Relaxed crystal structures

Ac2AgIn (P4/mmm), relaxed in r2SCAN:
{"group": "P4/mmm", "cell": {"a": 3.992, "c": 8.223}, "sites": [["Ac", "2g", 0, 0, 0.2409], ["Ag", "1c", 0.5, 0.5, 0], ["In", "1d", 0.5, 0.5, 0.5]]}

Pd2HgIn (P4/mmm), relaxed in r2SCAN:
{"group": "P4/mmm", "cell": {"a": 3.245, "c": 6.64}, "sites": [["Pd", "2g", 0, 0, 0.2632], ["Hg", "1c", 0.5, 0.5, 0], ["In", "1d", 0.5, 0.5, 0.5]]}

IrZn2In (Fm-3m), relaxed in r2SCAN:
{"group": "Fm-3m", "cell": {"a": 6.269}, "sites": [["Zn", "8c", 0.25, 0.25, 0.25], ["Ir", "4a", 0, 0, 0], ["In", "4b", 0.5, 0.5, 0.5]]}

Pd2HgIn (Pm-3m), relaxed in r2SCAN:
{"group": "Pm-3m", "cell": {"a": 6.536}, "sites": [["Pd", "8g", 0.2434, 0.2434, 0.2434], ["In", "1a", 0, 0, 0], ["In", "3d", 0.5, 0, 0], ["Hg", "3c", 0, 0.5, 0.5], ["Hg", "1b", 0.5, 0.5, 0.5]]}
